Relaxed point defects in BaTa6O16 (Amm2)

Each is one defect in a periodic cell, named by the atoms that it adds and removes. Nearby atoms may have rearranged, and its site needn't be the most stable one. Unless it was free, the lattice is the bulk crystal's, which may come from another functional.

C in place of one O atom (Ba3CO47Ta18, charge -2), loosely relaxed in r2SCAN:
69
Lattice="-3.8817 -5.1418 7.5622 -3.8817 5.1418 7.5622 -11.6452 0 0" pbc="T T T"
O -11.664 -0.23 2.747
O -7.749 -0.218 2.758
O -3.879 -0.086 2.821
Ta -5.843 -0.008 2.93
Ta -1.933 -0.016 2.932
Ta -9.71 -0.016 2.987
O -13.543 1.254 4.428
C -9.701 1.314 4.385
O -13.603 -1.257 4.48
O -9.703 -1.274 4.494
O -5.806 -1.244 4.498
O -5.866 1.263 4.451
Ta -13.585 -3.211 5.043
Ta -5.815 -3.206 5.04
Ta -9.7 3.168 4.994
Ta -5.835 3.256 5.015
Ta -9.704 -3.238 5.053
Ta -13.57 3.234 5.055
O -11.668 -3.293 5.307
O -7.74 -3.286 5.297
O -3.879 -3.306 5.343
O -3.884 3.315 5.341
O -7.75 3.401 5.343
O -11.658 3.395 5.35
O -3.887 -0.029 6.115
Ta -9.703 0.114 6.052
O -11.65 -0.078 6.172
O -7.753 -0.078 6.186
Ta -13.574 -0.017 6.176
Ta -5.832 0.012 6.171
O -13.572 1.986 6.729
O -13.597 -2.059 6.79
O -9.701 -2.149 6.811
O -5.814 -2.064 6.805
O -5.838 2.015 6.759
O -9.702 2.112 6.81
Ba -11.645 -5.059 7.56
Ba -3.885 -5.081 7.568
Ba -7.759 -5.029 7.551
O -13.608 -0.01 8.212
O -9.7 0.009 8.229
O -5.803 -0.008 8.24
O -7.756 -2.051 8.802
O -15.532 -2.033 8.808
O -11.641 -2.023 8.802
Ta -9.706 -1.861 8.773
Ta -5.817 -1.886 8.849
O -15.539 1.928 8.773
Ta -13.586 1.941 8.83
O -11.638 1.896 8.81
Ta -9.704 1.914 8.831
O -7.759 1.866 8.8
Ta -5.827 1.929 8.83
O -13.578 3.824 8.786
Ta -13.582 -1.897 8.892
O -5.879 3.842 8.927
O -13.589 -3.839 9.022
O -9.652 3.842 8.96
O -9.715 -3.828 9.086
O -5.804 -3.838 9.06
O -9.694 -1.515 10.748
O -13.588 -1.348 10.726
O -13.603 1.606 10.735
O -5.828 1.578 10.749
O -5.829 -1.523 10.767
O -9.68 1.578 10.76
O -17.488 0.012 13.252
O -9.685 0.022 13.255
O -13.581 0.115 13.33

C in place of one O atom (Ba3CO47Ta18), loosely relaxed in r2SCAN:
69
Lattice="-3.8817 -5.1418 7.5622 -3.8817 5.1418 7.5622 -11.6452 0 0" pbc="T T T"
Ba -3.906 0.02 0.034
Ba -11.605 -0.034 0.088
Ba -7.781 0.033 0.067
O -11.672 0.039 2.842
O -3.886 0.062 2.827
O -7.733 0.043 2.85
Ta -1.931 0.014 2.95
Ta -5.834 -0.034 2.96
Ta -9.699 0.207 3.14
O -9.707 -1.341 4.399
O -13.621 -1.256 4.453
O -5.798 -1.292 4.477
O -13.58 1.288 4.482
O -5.838 1.254 4.493
C -9.693 1.346 4.755
Ta -13.593 -3.217 5.003
Ta -9.703 -3.249 4.985
Ta -5.828 3.233 5.066
Ta -13.573 3.273 5.052
O -11.658 -3.324 5.232
Ta -5.811 -3.223 5.169
O -7.761 -3.339 5.3
O -3.872 -3.339 5.344
O -3.89 3.342 5.332
O -11.628 3.438 5.262
O -7.776 3.458 5.282
Ta -9.715 -0.268 6.142
O -3.886 -0.049 6.136
O -9.69 1.781 6.115
O -11.675 -0.151 6.159
O -7.743 -0.174 6.177
Ta -5.836 0.007 6.166
Ta -13.586 0.061 6.154
O -13.594 -2.062 6.749
O -9.718 -2.2 6.786
O -5.81 -2.08 6.793
O -5.856 2.038 6.758
O -13.56 2.099 6.76
O -13.6 0.044 8.185
O -9.713 -0.016 8.212
O -5.809 -0.004 8.23
O -11.58 1.982 8.625
O -7.815 1.957 8.627
Ta -13.594 -1.887 8.717
O -15.531 2.024 8.726
O -15.532 -1.996 8.771
O -11.641 -2.002 8.751
O -7.769 -1.99 8.752
Ta -5.821 1.913 8.823
Ta -13.557 1.997 8.85
Ta -9.709 -1.938 8.889
Ta -5.825 -1.907 8.872
O -9.705 -3.857 9.037
O -5.826 -3.838 8.998
Ta -9.694 1.806 9.032
O -5.872 3.829 9.025
O -13.586 -3.804 9.062
O -9.693 3.76 9.051
O -13.548 3.862 9.129
O -13.574 -1.277 10.602
O -13.52 1.468 10.703
O -5.899 1.53 10.717
O -9.696 -1.544 10.769
O -5.847 -1.518 10.756
O -9.687 1.459 10.826
Ta -13.584 -1.676 12.377
O -17.475 0.02 13.275
O -9.683 0.009 13.336
O -13.606 0.065 13.312

C in place of one O atom (Ba3CO47Ta18, charge +2), loosely relaxed in r2SCAN:
69
Lattice="-3.8817 -5.1418 7.5622 -3.8817 5.1418 7.5622 -11.6452 0 0" pbc="T T T"
Ta -9.62 0 2.934
O -7.746 0.007 2.863
Ta -5.822 0 2.906
O -3.895 0.022 2.883
Ta -2.023 -0.002 2.933
C -11.644 0.005 3.947
O -13.747 -1.287 4.462
O -9.542 -1.296 4.453
O -5.822 -1.247 4.464
O -5.827 1.246 4.468
O -13.749 1.287 4.468
O -9.541 1.297 4.455
Ta -13.595 -3.224 5.007
Ta -9.69 -3.231 5.022
Ta -5.828 -3.221 5.025
Ta -13.598 3.221 5.005
Ta -9.691 3.231 5.021
Ta -5.83 3.219 5.025
O -11.643 0.003 5.229
O -11.645 -3.272 5.269
O -11.647 3.271 5.266
O -7.758 -3.314 5.385
O -3.893 -3.324 5.353
O -7.759 3.317 5.386
O -3.895 3.324 5.353
O -7.756 -0.002 6.111
Ta -5.824 -0.001 6.15
Ta -13.721 0.001 6.159
Ta -9.569 0 6.152
O -3.893 -0.002 6.152
O -9.783 -1.958 6.749
O -9.782 1.959 6.75
O -13.538 -1.979 6.758
O -5.808 -2.014 6.763
O -13.538 1.982 6.76
O -5.808 2.012 6.764
O -13.39 0 8.188
O -9.779 -0.001 8.217
O -5.92 -0.002 8.219
O -7.764 -2.114 8.708
O -15.515 -1.825 8.735
O -15.514 1.83 8.733
O -7.763 2.105 8.71
O -11.658 -2.171 8.76
Ta -9.717 -1.928 8.84
Ta -5.82 -1.889 8.835
Ta -9.713 1.923 8.841
Ta -5.816 1.884 8.836
O -11.656 2.176 8.758
Ta -13.588 -1.888 8.858
Ta -13.583 1.888 8.859
O -9.693 -3.868 8.984
O -9.686 3.864 8.992
O -13.804 -3.84 9.094
O -5.606 -3.839 9.096
O -13.804 3.839 9.096
O -5.617 3.837 9.095
O -9.713 -1.55 10.729
O -13.543 -1.493 10.744
O -5.864 -1.518 10.728
O -13.543 1.495 10.744
O -9.714 1.546 10.729
O -5.86 1.516 10.73
O -17.451 0 13.231
O -9.715 0 13.21
O -13.597 0 13.278
Ba -7.767 -0.002 15.004
Ba -15.552 -0.003 15.094
Ba -11.614 0.005 15.095

C in place of one O atom (Ba3CO47Ta18, charge +4), loosely relaxed in r2SCAN:
69
Lattice="-3.8817 -5.1418 7.5622 -3.8817 5.1418 7.5622 -11.6452 0 0" pbc="T T T"
O -3.856 0.047 2.799
Ta -9.741 0.13 2.897
Ta -1.888 0.044 2.955
Ta -5.699 0.061 2.974
O -11.577 0.367 3.028
O -7.83 0.649 3.447
O -9.702 -1.211 4.429
O -5.873 -1.251 4.452
O -13.535 -1.239 4.46
O -5.542 1.231 4.539
O -13.7 1.265 4.508
C -8.218 1.145 4.699
Ta -9.708 -3.154 4.947
O -7.844 2.471 4.885
Ta -13.597 -3.244 5.033
Ta -5.862 -3.212 5.015
Ta -13.627 3.229 4.984
Ta -9.836 3.193 5.069
Ta -5.731 3.2 5.061
O -11.605 -3.403 5.306
O -3.927 -3.362 5.344
O -7.799 -3.315 5.326
O -11.699 3.245 5.284
O -3.893 3.343 5.357
O -7.775 0.315 5.738
O -11.607 0.121 5.999
Ta -9.771 -0.07 6.218
Ta -13.547 0.004 6.174
Ta -5.68 -0.007 6.192
O -3.847 -0.042 6.181
O -13.532 -2.021 6.734
O -5.9 -1.973 6.737
O -9.736 2.031 6.696
O -9.724 -1.985 6.764
O -13.597 2.053 6.79
O -5.865 2.077 6.78
Ba -11.625 5.039 7.472
Ba -3.896 5.115 7.527
Ba -7.787 -5.028 7.632
O -13.587 -0.02 8.243
O -9.587 0.017 8.23
O -5.93 0.028 8.22
O -7.808 -2.165 8.711
O -15.564 -2.016 8.653
O -11.649 2.004 8.684
O -15.533 2.067 8.736
O -7.795 2.223 8.722
O -13.481 -3.931 8.815
Ta -13.677 -1.964 8.788
O -11.676 -1.861 8.814
Ta -5.925 -1.912 8.821
Ta -13.605 1.878 8.813
Ta -9.8 -1.894 8.898
Ta -9.726 1.928 8.87
Ta -5.858 1.944 8.858
O -5.777 -3.842 9.008
O -9.872 -3.853 9.05
O -5.724 3.88 9.104
O -9.88 3.866 9.169
O -13.489 3.856 9.257
O -13.751 -2.095 10.747
O -5.876 -1.526 10.719
O -13.576 1.478 10.727
O -9.723 1.517 10.741
O -5.87 1.55 10.748
O -9.659 -1.552 10.771
O -13.431 -0.182 13.158
O -9.874 -0.106 13.231
O -17.472 -0.014 13.22

C in place of one O atom (Ba3CO47Ta18, charge +1, atomic moments summing to 0.6 μB), loosely relaxed in r2SCAN:
69
Lattice="-3.8817 -5.1418 7.5622 -3.8817 5.1418 7.5622 -11.6452 0 0" pbc="T T T"
O -3.884 0.048 2.834
O -11.641 0.071 2.864
O -7.759 0.103 2.884
Ta -5.817 -0.031 2.986
Ta -1.936 0.021 2.959
Ta -9.693 0.141 3.083
O -9.704 -1.356 4.404
O -13.614 -1.258 4.448
O -5.811 -1.294 4.486
O -13.579 1.285 4.48
O -5.836 1.253 4.503
C -9.694 1.347 4.777
Ta -9.694 -3.251 4.969
Ta -13.59 -3.226 5
Ta -5.819 3.228 5.081
Ta -13.573 3.271 5.051
O -11.652 -3.327 5.218
Ta -5.808 -3.232 5.185
O -11.612 3.408 5.232
O -7.759 -3.342 5.308
O -3.886 3.336 5.327
O -7.789 3.425 5.258
O -3.868 -3.343 5.381
O -11.651 -0.093 6.101
O -7.773 -0.106 6.123
O -3.889 -0.001 6.11
O -9.695 1.782 6.06
Ta -9.74 -0.318 6.191
Ta -13.612 0.045 6.152
Ta -5.858 -0.001 6.184
O -13.579 -2.036 6.739
O -9.726 -2.209 6.799
O -5.826 -2.051 6.793
O -5.852 2.048 6.773
O -13.557 2.102 6.764
Ba -11.652 -5.086 7.618
Ba -15.487 5.088 7.628
Ba -7.789 5.109 7.608
O -13.584 0.037 8.175
O -9.712 -0.019 8.226
O -5.832 0.001 8.232
O -11.559 1.98 8.614
O -7.817 2.006 8.622
O -15.546 -1.988 8.745
O -11.65 -2.016 8.745
O -7.785 -1.983 8.747
Ta -13.64 -1.9 8.716
O -15.51 2.014 8.744
Ta -5.765 1.913 8.829
Ta -13.495 1.967 8.832
Ta -9.748 -1.952 8.922
Ta -5.873 -1.911 8.878
O -13.595 -3.818 9.041
O -5.827 -3.841 8.999
O -9.696 -3.865 9.054
Ta -9.651 1.804 9.057
O -9.737 3.763 9.1
O -5.837 3.832 9.051
O -13.533 3.851 9.147
O -13.574 -1.271 10.586
O -13.491 1.453 10.696
O -5.914 1.524 10.72
O -9.699 -1.543 10.783
O -5.849 -1.521 10.756
O -9.654 1.448 10.849
Ta -13.582 -1.621 12.374
O -17.457 0.01 13.273
O -13.604 0.072 13.326
O -9.696 -0.003 13.35

C in place of one O atom (Ba3CO47Ta18, charge +3, atomic moments summing to 0.7 μB), loosely relaxed in r2SCAN:
69
Lattice="-3.8817 -5.1418 7.5622 -3.8817 5.1418 7.5622 -11.6452 0 0" pbc="T T T"
O -3.863 -0.025 2.799
Ta -9.597 -0.011 2.89
Ta -5.826 0.013 2.936
Ta -2.031 0.064 2.958
O -7.785 0.325 2.964
O -11.486 0.629 3.413
O -9.63 -1.308 4.404
O -5.849 -1.249 4.438
O -13.486 -1.216 4.452
O -5.706 1.248 4.483
O -13.731 1.285 4.5
C -10.954 0.957 4.634
Ta -9.672 -3.309 4.956
Ta -13.569 -3.23 5.009
Ta -5.813 -3.227 5.015
Ta -5.864 3.215 5.035
Ta -13.645 3.256 5.02
Ta -9.778 3.176 5.121
O -11.608 -3.33 5.258
O -7.761 -3.325 5.341
O -3.882 -3.27 5.32
O -7.778 3.244 5.288
O -11.707 3.369 5.406
O -3.895 3.358 5.364
O -11.546 0.324 5.689
O -7.748 0.056 5.959
O -3.857 -0.038 6.133
Ta -9.556 -0.17 6.201
Ta -13.669 -0.02 6.164
Ta -5.799 0.008 6.168
O -13.509 -2.011 6.732
O -9.645 1.929 6.672
O -9.716 -2.051 6.754
O -5.817 -1.988 6.75
O -13.598 1.998 6.785
O -5.806 2.036 6.775
Ba -11.64 -5.075 7.503
Ba -7.739 5.067 7.541
O -13.431 -0.058 8.21
O -9.687 -0.027 8.223
O -5.905 0.022 8.219
O -11.613 -2.113 8.745
O -7.726 -2.068 8.725
O -15.482 -1.884 8.725
O -11.63 2.068 8.682
O -7.76 2.222 8.702
Ta -13.519 -1.993 8.841
Ta -5.751 -1.883 8.832
Ta -13.61 1.818 8.803
O -15.507 1.892 8.754
Ta -9.735 1.899 8.839
O -13.671 -3.941 8.879
Ta -9.629 -1.943 8.882
Ta -5.851 1.927 8.85
O -9.653 -3.877 8.993
O -5.684 -3.841 9.04
O -9.805 3.852 9.068
O -13.664 3.801 9.177
O -5.575 3.859 9.164
O -9.684 -1.556 10.742
O -5.823 -1.536 10.738
O -13.505 1.399 10.71
O -9.689 1.53 10.712
O -5.879 1.53 10.729
O -13.569 -1.985 10.792
O -13.574 -0.074 13.233
O -17.481 0.043 13.229
O -9.724 0.003 13.214
Ba -7.779 -0.028 15.029

C in place of one O atom (Ba3CO47Ta18, charge -1, atomic moments summing to 0.6 μB), loosely relaxed in r2SCAN:
69
Lattice="-3.8817 -5.1418 7.5622 -3.8817 5.1418 7.5622 -11.6452 0 0" pbc="T T T"
O -7.72 -0.263 2.741
O -3.926 -0.274 2.743
C -11.647 -0.446 2.791
Ta -9.705 -0.023 2.938
Ta -5.826 -0.041 2.924
Ta -1.949 -0.017 2.939
O -5.824 1.247 4.422
O -13.554 1.257 4.428
O -9.741 1.253 4.429
O -13.721 -1.256 4.538
O -9.565 -1.258 4.538
O -5.825 -1.264 4.506
Ta -13.592 -3.203 4.999
Ta -9.693 -3.205 4.999
Ta -5.818 -3.231 5.006
Ta -13.586 3.241 5.048
Ta -9.711 3.233 5.043
Ta -5.823 3.221 5.051
O -11.646 -3.288 5.284
O -7.756 -3.341 5.318
O -3.889 -3.331 5.316
O -7.77 3.311 5.344
O -3.878 3.307 5.346
O -11.646 3.328 5.361
O -11.646 -0.021 6.076
O -7.758 0.044 6.115
O -3.889 0.048 6.103
Ta -13.595 -0.026 6.174
Ta -9.701 -0.033 6.169
Ta -5.825 -0.026 6.168
O -13.571 2.008 6.741
O -9.712 2.008 6.745
O -5.828 2.014 6.743
O -13.581 -2.072 6.804
O -9.712 -2.084 6.804
O -5.825 -2.059 6.791
Ba -11.636 -4.986 7.549
Ba -7.769 -5.027 7.548
Ba -3.887 -4.98 7.564
O -13.609 -0.006 8.217
O -9.706 -0.011 8.208
O -5.798 -0.004 8.217
O -15.528 -2.062 8.786
O -11.642 -1.988 8.792
O -7.767 -1.977 8.785
O -11.641 1.848 8.808
O -15.524 1.92 8.783
Ta -9.704 1.946 8.789
O -7.766 1.86 8.8
Ta -13.58 1.967 8.79
Ta -5.824 1.966 8.792
O -9.711 3.847 8.841
O -13.536 3.864 8.824
O -5.867 3.862 8.831
Ta -13.588 -1.881 8.858
Ta -9.707 -1.873 8.867
Ta -5.829 -1.88 8.858
O -13.53 -3.813 9.068
O -9.695 -3.818 9.086
O -5.886 -3.813 9.061
O -13.587 1.605 10.725
O -9.701 1.594 10.732
O -5.823 1.601 10.726
O -13.6 -1.507 10.766
O -9.704 -1.512 10.77
O -5.815 -1.509 10.765
O -17.462 0.007 13.237
O -13.591 0.004 13.231
O -9.705 -0.012 13.24

Sb in place of one Ta atom (Ba3O48SbTa17), loosely relaxed in r2SCAN:
69
Lattice="-3.8817 -5.1418 7.5622 -3.8817 5.1418 7.5622 -11.6452 0 0" pbc="T T T"
O -11.642 0.003 2.835
O -7.769 0.008 2.829
O -3.884 0.015 2.835
Sb -9.703 0.006 2.927
Ta -5.834 0.005 2.93
Ta -1.932 0.005 2.934
O -13.6 -1.253 4.464
O -5.826 -1.253 4.458
O -9.708 -1.233 4.451
O -9.71 1.246 4.451
O -13.596 1.267 4.465
O -5.828 1.268 4.459
Ta -13.586 -3.219 5.032
Ta -9.703 -3.209 5.025
Ta -5.822 -3.215 5.034
Ta -13.588 3.234 5.026
Ta -9.705 3.23 5.02
Ta -5.824 3.23 5.028
O -11.645 -3.313 5.321
O -7.767 -3.312 5.325
O -3.884 -3.318 5.325
O -11.648 3.327 5.322
O -7.767 3.326 5.323
O -3.885 3.334 5.323
O -11.66 -0.005 6.099
O -7.771 -0.004 6.099
O -3.89 -0.005 6.1
Ta -13.628 0.013 6.164
Ta -9.747 0.012 6.161
Ta -5.866 0.012 6.158
O -9.709 2.031 6.747
O -13.592 -2.037 6.773
O -9.711 -2.021 6.751
O -5.826 -2.031 6.764
O -13.593 2.046 6.77
O -5.824 2.042 6.762
O -13.594 0.009 8.235
O -9.713 0.007 8.228
O -5.825 0.007 8.223
O -7.761 -1.989 8.747
O -11.635 2.019 8.743
O -7.757 2.004 8.743
O -15.526 -1.994 8.758
O -11.641 -1.997 8.753
Ta -13.569 -1.911 8.823
Ta -9.688 -1.904 8.832
Ta -5.806 -1.904 8.828
Ta -13.548 1.923 8.828
Ta -9.668 1.913 8.837
Ta -5.786 1.912 8.835
O -15.52 2.024 8.752
O -13.592 -3.855 9.005
O -9.7 -3.837 8.997
O -5.826 -3.838 9.004
O -9.699 3.849 9.001
O -5.835 3.849 9.008
O -13.585 3.868 9.005
O -13.585 -1.549 10.735
O -9.703 -1.538 10.739
O -5.825 -1.535 10.741
O -5.822 1.548 10.743
O -13.581 1.565 10.735
O -9.705 1.554 10.741
O -17.468 0.008 13.244
O -13.588 0.008 13.218
O -9.709 0.009 13.242
Ba -15.529 0.006 15.109
Ba -11.649 0.007 15.111
Ba -7.759 -0.004 15.11

Sb in place of one Ta atom (Ba3O48SbTa17, charge +2), loosely relaxed in r2SCAN:
69
Lattice="-3.8817 -5.1418 7.5622 -3.8817 5.1418 7.5622 -11.6452 0 0" pbc="T T T"
O -11.652 -0.021 2.838
O -3.89 0.008 2.815
O -7.77 0.068 2.778
Ta -9.728 -0.007 2.925
Ta -5.848 -0.037 2.901
Ta -1.967 0.005 2.952
O -9.658 -1.287 4.428
O -5.864 -1.328 4.425
O -5.818 1.242 4.446
O -13.621 -1.244 4.483
O -9.708 1.248 4.459
O -13.575 1.292 4.482
Sb -5.93 -3.282 4.836
Ta -9.614 -3.249 5.016
Ta -9.712 3.225 5.031
Ta -5.824 3.22 4.973
O -11.6 -3.334 5.138
Ta -13.397 -3.179 5.073
Ta -13.607 3.215 5.092
O -7.726 -3.292 5.345
O -7.764 3.334 5.291
O -3.882 3.324 5.339
O -11.673 3.421 5.371
O -4.491 -2.853 6.111
O -11.64 -0.087 6.086
O -7.731 -0.134 6.108
O -3.879 -0.071 6.1
Ta -9.666 -0.033 6.121
Ta -5.783 0.113 6.148
Ta -13.554 0.021 6.175
O -13.568 -2.115 6.75
O -9.736 -2.108 6.72
O -9.724 2.002 6.722
O -5.798 2.051 6.745
O -5.653 -2.088 6.762
O -13.599 2.027 6.784
Ba -11.661 -5.091 7.583
Ba -7.712 5.097 7.567
Ba -3.935 5.064 7.618
O -13.565 -0.022 8.209
O -9.678 -0.037 8.171
O -5.848 -0.002 8.205
O -7.682 -2.001 8.591
O -7.78 2.075 8.618
O -11.602 -2.025 8.738
O -11.656 1.977 8.748
O -15.5 -1.917 8.762
Ta -9.581 -1.95 8.781
Ta -9.775 1.875 8.75
O -15.561 1.971 8.823
Ta -13.483 -1.929 8.854
Ta -13.661 1.884 8.856
Ta -5.927 1.89 8.895
O -9.652 -3.873 8.975
O -13.638 -3.844 8.996
Ta -5.715 -1.872 8.973
O -13.575 3.815 9.016
O -9.729 3.814 9.004
O -5.795 -3.799 9.065
O -5.824 3.828 9.059
O -9.535 1.368 10.623
O -9.626 -1.596 10.691
O -13.498 1.488 10.744
O -13.589 -1.558 10.752
O -5.836 -1.48 10.812
O -6.049 1.578 10.799
O -9.663 0.02 13.115
O -13.563 0.02 13.255
O -17.6 0.143 13.262

Sb in place of one Ta atom (Ba3O48SbTa17, charge -2), loosely relaxed in r2SCAN:
69
Lattice="-3.8817 -5.1418 7.5622 -3.8817 5.1418 7.5622 -11.6452 0 0" pbc="T T T"
O -11.648 0.004 2.794
O -7.757 0.022 2.843
O -3.871 0.062 2.783
Ta -9.691 0.035 2.925
Ta -1.941 -0.012 2.943
Ta -5.809 0.014 2.992
O -13.681 -1.299 4.409
O -9.697 -1.306 4.375
O -13.63 1.271 4.433
O -9.716 1.364 4.353
O -5.739 -1.282 4.474
O -5.769 1.261 4.51
Ta -9.694 -3.231 5.027
Ta -5.813 -3.233 5.037
Ta -13.589 3.231 5.016
Ta -9.697 3.241 5.027
Ta -13.581 -3.23 5.062
Ta -5.809 3.222 5.063
O -11.663 3.345 5.218
O -7.74 3.335 5.243
O -3.878 -3.404 5.319
O -11.648 -3.331 5.287
O -7.75 -3.332 5.303
O -3.87 3.362 5.373
O -11.79 -0.159 5.929
O -7.629 -0.133 6.021
Sb -9.72 -0.085 6.127
O -3.879 -0.03 6.099
Ta -13.6 0.005 6.153
Ta -5.813 -0.006 6.195
O -13.562 2.044 6.746
O -9.707 -2.202 6.8
O -13.626 -2.07 6.754
O -5.77 -2.082 6.788
O -5.826 2.044 6.794
O -9.702 2.545 6.875
Ba -11.582 5.023 7.569
Ba -15.522 5.138 7.563
Ba -7.812 5.058 7.571
O -13.585 -0.001 8.208
O -5.802 -0.02 8.261
O -9.695 -0.024 8.519
O -7.752 -2.062 8.726
O -15.519 2.008 8.739
O -11.642 2 8.718
O -7.749 1.981 8.739
O -15.52 -2.035 8.803
O -11.638 -2.017 8.751
Ta -5.814 -1.952 8.815
Ta -9.691 -1.935 8.845
Ta -13.575 1.907 8.838
Ta -9.693 1.9 8.814
Ta -13.567 -1.898 8.851
Ta -5.813 1.888 8.862
O -9.724 -3.89 9.023
O -5.815 -3.878 8.976
O -13.558 -3.848 8.97
O -13.574 3.84 9.003
O -5.831 3.821 9.02
O -9.693 3.816 9.172
O -5.883 -1.542 10.731
O -13.562 -1.437 10.694
O -13.572 1.51 10.714
O -9.642 -1.621 10.776
O -5.816 1.512 10.755
O -9.702 1.567 10.76
O -13.582 0.026 13.193
O -17.437 -0.007 13.288
O -9.722 -0.012 13.307

Sb in place of one Ta atom (Ba3O48SbTa17, charge -1, atomic moments summing to 0.9 μB), loosely relaxed in r2SCAN:
69
Lattice="-3.8817 -5.1418 7.5622 -3.8817 5.1418 7.5622 -11.6452 0 0" pbc="T T T"
O -11.637 0.096 2.786
O -7.76 0.083 2.794
O -3.875 0.083 2.785
Ta -9.697 0.001 2.935
Ta -5.818 0.004 2.94
Ta -1.934 0.01 2.933
O -13.578 -1.265 4.432
O -9.705 -1.274 4.428
O -5.813 -1.24 4.444
O -9.703 1.245 4.454
O -5.814 1.247 4.472
O -13.578 1.254 4.461
Ta -13.572 -3.229 5.044
Ta -9.702 -3.238 5.043
Ta -13.576 3.23 5.01
Ta -9.702 3.215 5.017
Ta -5.815 3.221 5.015
Sb -5.816 -3.241 5.059
O -11.642 3.257 5.324
O -7.769 3.267 5.285
O -3.863 3.274 5.287
O -11.639 -3.354 5.373
O -7.837 -3.382 5.401
O -3.797 -3.374 5.407
O -11.642 -0.001 6.056
O -7.76 -0.009 6.062
O -3.873 -0.011 6.071
Ta -13.581 0.016 6.168
Ta -9.7 0.013 6.162
Ta -5.819 0.024 6.177
O -13.551 -2.002 6.761
O -9.726 -2.009 6.758
O -5.821 -1.955 6.801
O -13.591 2.03 6.777
O -9.695 2.025 6.76
O -5.806 2.032 6.776
Ba -7.77 5.026 7.547
Ba -15.504 5.055 7.543
Ba -11.644 5.034 7.556
O -13.583 -0.001 8.225
O -9.691 -0.002 8.202
O -5.825 0.015 8.246
O -11.642 2.038 8.737
O -7.75 2.075 8.724
O -15.52 -1.963 8.774
Ta -13.585 -1.938 8.817
O -11.641 -1.936 8.803
Ta -9.706 -1.929 8.82
O -7.762 -1.949 8.796
Ta -5.824 -1.933 8.821
Ta -13.574 1.883 8.846
Ta -5.817 1.895 8.849
O -15.519 2.027 8.76
O -13.568 -3.858 8.945
O -9.706 -3.852 8.949
O -5.823 -3.853 8.946
Ta -9.692 1.87 8.875
O -13.583 3.823 9.046
O -5.801 3.837 9.049
O -9.71 3.823 9.064
O -13.601 -1.56 10.731
O -9.696 -1.549 10.732
O -5.798 -1.529 10.736
O -9.675 1.39 10.682
O -13.582 1.514 10.749
O -5.825 1.526 10.751
O -17.43 -0.036 13.248
O -13.612 -0.045 13.247
O -9.698 -0.138 13.371

Sn in place of one Ta atom (Ba3O48SnTa17, charge -1), loosely relaxed in r2SCAN:
69
Lattice="-3.8817 -5.1418 7.5622 -3.8817 5.1418 7.5622 -11.6452 0 0" pbc="T T T"
O -11.645 0.016 2.787
O -7.766 0.02 2.79
O -3.877 0.017 2.79
Ta -9.708 -0.002 2.939
Ta -1.944 0.002 2.938
Ta -5.825 -0.004 2.951
O -13.574 -1.261 4.449
O -9.708 -1.265 4.447
O -13.579 1.259 4.448
O -9.708 1.252 4.445
O -5.823 -1.234 4.464
O -5.817 1.262 4.453
Ta -13.593 -3.232 5.036
Ta -9.698 -3.231 5.032
Ta -13.584 3.228 5.033
Ta -5.821 3.245 5.04
Sn -5.826 -3.221 5.066
Ta -9.707 3.217 5.05
O -11.643 -3.336 5.35
O -7.824 -3.348 5.335
O -3.824 -3.344 5.312
O -11.648 3.292 5.333
O -7.769 3.296 5.314
O -3.869 3.301 5.316
O -11.643 0.002 6.063
O -7.761 0.003 6.07
O -3.874 0.004 6.071
Ta -13.574 -0.002 6.169
Ta -9.694 0.01 6.17
Ta -5.811 0.01 6.164
O -13.577 -2.02 6.771
O -9.717 -2.018 6.773
O -5.82 -2.001 6.793
O -13.589 2.018 6.76
O -9.698 2.02 6.751
O -5.816 2.033 6.758
Ba -11.648 5.12 7.559
Ba -7.769 5.114 7.556
Ba -3.878 5.131 7.551
O -13.582 -0.003 8.228
O -9.705 0 8.215
O -5.82 0.009 8.228
O -15.522 2.021 8.725
O -11.649 2.025 8.72
O -7.752 2.025 8.73
O -15.534 -1.982 8.78
O -11.655 -1.985 8.783
O -7.773 -1.974 8.784
Ta -13.621 -1.913 8.849
Ta -9.74 -1.912 8.839
Ta -5.858 -1.908 8.833
Ta -13.574 1.908 8.833
Ta -5.817 1.913 8.839
Ta -9.697 1.886 8.899
O -13.586 -3.841 8.995
O -9.703 -3.838 8.997
O -5.823 -3.833 8.998
O -13.586 3.84 9.007
O -9.707 3.834 9.03
O -5.817 3.846 9.009
O -9.708 -1.537 10.748
O -5.814 -1.527 10.748
O -9.713 1.449 10.692
O -13.602 1.532 10.736
O -5.79 1.539 10.738
O -13.593 -1.547 10.752
O -9.703 -0.068 13.329
O -17.447 -0.019 13.263
O -13.605 -0.029 13.26
